Relaxed crystal structures

Cu2MoO6 (P42/mnm), relaxed in r2SCAN:
{"group": "P4_2/mnm", "cell": {"a": 4.548, "c": 8.827}, "sites": [["Cu", "4e", 0, 0, 0.3356], ["Mo", "2a", 0, 0, 0], ["O", "4f", 0.3009, 0.3009, 0], ["O", "8j", 0.3037, 0.3037, 0.3393]]}

Cu2MoO6 (Fddd), relaxed in r2SCAN:
{"group": "Fddd", "origin": 1, "cell": {"a": 8.454, "b": 8.475, "c": 23.106}, "sites": [["Cu", "16c", 0.125, 0.125, 0.125], ["Cu", "16d", 0.625, 0.625, 0.625], ["Mo", "16e", 0.7497, 0, 0], ["O", "32h", 0.8385, 0.088, 0.1261], ["O", "32h", 0.8696, 0.8792, 0.0447], ["O", "32h", 0.6289, 0.1197, 0.0448]]}

Cu2MoO6 (C2), relaxed in r2SCAN:
{"group": "C2", "cell": {"a": 10.443, "b": 6.75, "c": 8.334, "beta": 118.81}, "sites": [["Cu", "4c", 0.1832, 0, 0.2116], ["Cu", "4c", 0.2487, 0.249, 0.0008], ["Mo", "4c", 0.1489, 0.5028, 0.292], ["O", "4c", 0.0327, 0.5147, 0.7658], ["O", "4c", 0.0339, 0.9266, 0.5826], ["O", "4c", 0.1623, 0.9984, 0.975], ["O", "4c", 0.1777, 0.2855, 0.1861], ["O", "4c", 0.1937, 0.7145, 0.1957], ["O", "4c", 0.2456, 0.0009, 0.4678]]}

Cu2MoO6 (P-1), relaxed in r2SCAN:
{"group": "P-1", "cell": {"a": 18.664, "b": 6.699, "c": 8.508, "alpha": 90.26, "beta": 96.65, "gamma": 76.38}, "sites": [["Cu", "2i", 0.1076, 0.1464, 0.8797], ["Cu", "2i", 0.1063, 0.6547, 0.8755], ["Cu", "2i", 0.0514, 0.9287, 0.1328], ["Cu", "2i", 0.1583, 0.3693, 0.6272], ["Cu", "2i", 0.3206, 0.5227, 0.6546], ["Cu", "2i", 0.3206, 0.0285, 0.6564], ["Cu", "2i", 0.2647, 0.3116, 0.9059], ["Cu", "2i", 0.3329, 0.7669, 0.4009], ["Mo", "2i", 0.0971, 0.4157, 0.2145], ["Mo", "2i", 0.118, 0.9012, 0.532], ["Mo", "2i", 0.2985, 0.7889, 0.9699], ["Mo", "2i", 0.3334, 0.2666, 0.2971], ["O", "2i", 0.0533, 0.9347, 0.9069], ["O", "2i", 0.1506, 0.3758, 0.4032], ["O", "2i", 1.004, 0.4787, 0.2351], ["O", "2i", 0.1113, 0.1828, 0.1057], ["O", "2i", 0.1127, 0.6334, 0.1079], ["O", "2i", 0.1562, 0.369, 0.8513], ["O", "2i", 0.0545, 0.9339, 0.3569], ["O", "2i", 0.2057, 0.8526, 0.4757], ["O", "2i", 0.1056, 0.1305, 0.6486], ["O", "2i", 0.1116, 0.6836, 0.6479], ["O", "2i", 0.2724, 0.3076, 0.6829], ["O", "2i", 0.3202, 0.7746, 0.1763], ["O", "2i", 0.203, 0.8499, 0.9195], ["O", "2i", 0.3305, 0.5399, 0.8865], ["O", "2i", 0.3297, -0.0037, 0.8875], ["O", "2i", 0.3582, 0.7507, 0.6212], ["O", "2i", 0.2643, 0.3098, 0.1295], ["O", "2i", 0.417, 0.2144, 0.2283], ["O", "2i", 0.3284, 0.0564, 0.4258], ["O", "2i", 0.3252, 0.4865, 0.4248], ["O", "2i", 0.4821, 0.2457, 0.5915], ["O", "2i", 0.5251, 0.3499, 0.6354], ["O", "2i", 0.4648, 0.1776, 0.8958], ["O", "2i", 0.509, 0.2756, 0.9431]]}

Cu2MoO6 (C2/c), relaxed in r2SCAN:
{"group": "C2/c", "cell": {"a": 10.771, "b": 5.33, "c": 10.038, "beta": 121.35}, "sites": [["Cu", "4a", 0, 0, 0], ["Cu", "4c", 0.25, 0.25, 0], ["Mo", "4e", 0, 0.7128, 0.75], ["O", "8f", 0.8874, 0.7978, 0.8371], ["O", "8f", 0.0986, 0.0322, 0.9025], ["O", "8f", 0.13, 0.5055, 0.8901]]}

Cu2TiO4F2 (C2/c), no spin, relaxed in r2SCAN:
{"group": "C2/c", "cell": {"a": 8.899, "b": 5.795, "c": 9.756, "beta": 107.71}, "sites": [["Cu", "4a", 0, 0, 0], ["Cu", "4c", 0.25, 0.25, 0], ["Ti", "4e", 0, 0.7786, 0.75], ["O", "8f", 0.8877, 0.7716, 0.8923], ["O", "8f", 0.1105, 0.0503, 0.876], ["F", "8f", 0.1449, 0.5766, 0.8548]]}

Cu2MoO6 (P2/c), relaxed in r2SCAN:
{"group": "P2/n", "cell": {"a": 4.681, "b": 4.677, "c": 11.197, "beta": 101.21}, "sites": [["Cu", "2a", 0, 0, 0], ["Cu", "2b", 0.5, 0.5, 0], ["Mo", "2e", 0.25, 0.6334, 0.25], ["O", "4g", 0.4145, 0.9018, 0.0274], ["O", "4g", -0.0168, 0.8408, 0.1535], ["O", "4g", 0.4098, 0.4117, 0.1528]]}

Cu2MoO6 (Pbcn), relaxed in r2SCAN:
{"group": "Pbcn", "cell": {"a": 13.559, "b": 5.527, "c": 4.862}, "sites": [["Mo", "4c", 0, 0.1879, 0.25], ["Cu", "8d", 0.1762, 0.3408, 0.7603], ["O", "8d", 0.0879, 0.3814, 0.4123], ["O", "8d", 0.0745, 0.1145, 0.9323], ["O", "8d", 0.2519, 0.097, 0.5898]]}

Cu2MoO4F2 (Pbcn), relaxed in r2SCAN:
{"group": "Pbcn", "cell": {"a": 13.914, "b": 5.421, "c": 5.195}, "sites": [["Mo", "4c", 0, 0.186, 0.25], ["Cu", "8d", 0.1656, 0.3275, 0.7944], ["O", "8d", 0.0875, 0.3891, 0.3747], ["O", "8d", 0.0708, 0.1127, 0.9396], ["F", "8d", 0.2444, 0.0694, 0.6572]]}

Cu2MoO6 (Pbcn), relaxed in r2SCAN+rVV10:
{"group": "Pbcn", "cell": {"a": 13.502, "b": 5.508, "c": 4.849}, "sites": [["Mo", "4c", 0, 0.1879, 0.25], ["Cu", "8d", 0.1762, 0.3407, 0.7605], ["O", "8d", 0.088, 0.3823, 0.4133], ["O", "8d", 0.0749, 0.1142, 0.9317], ["O", "8d", 0.2516, 0.0965, 0.5898]]}

Cu2MoO6 (C2/m), relaxed in r2SCAN:
{"group": "C2/m", "cell": {"a": 7.958, "b": 12.517, "c": 5.121, "beta": 116.06}, "sites": [["Cu", "4g", 0, 0.1136, 0], ["Cu", "4i", 0.2032, 0, 0.6087], ["Mo", "4h", 0, 0.2982, 0.5], ["O", "4i", 0.0279, 0, 0.778], ["O", "4i", 0.4187, 0, 0.999], ["O", "8j", 0.0753, 0.2152, 0.8099], ["O", "8j", 0.1915, 0.378, 0.5343]]}

Cu2MoO6 (C2/m), relaxed in r2SCAN+rVV10:
{"group": "C2/m", "cell": {"a": 7.957, "b": 12.442, "c": 5.097, "beta": 116.66}, "sites": [["Cu", "4g", 0, 0.1139, 0], ["Cu", "4i", 0.2029, 0, 0.6092], ["Mo", "4h", 0, 0.2992, 0.5], ["O", "4i", 0.0289, 0, 0.7787], ["O", "4i", 0.4192, 0, 1.0032], ["O", "8j", 0.077, 0.2156, 0.8123], ["O", "8j", 0.1934, 0.3787, 0.5374]]}
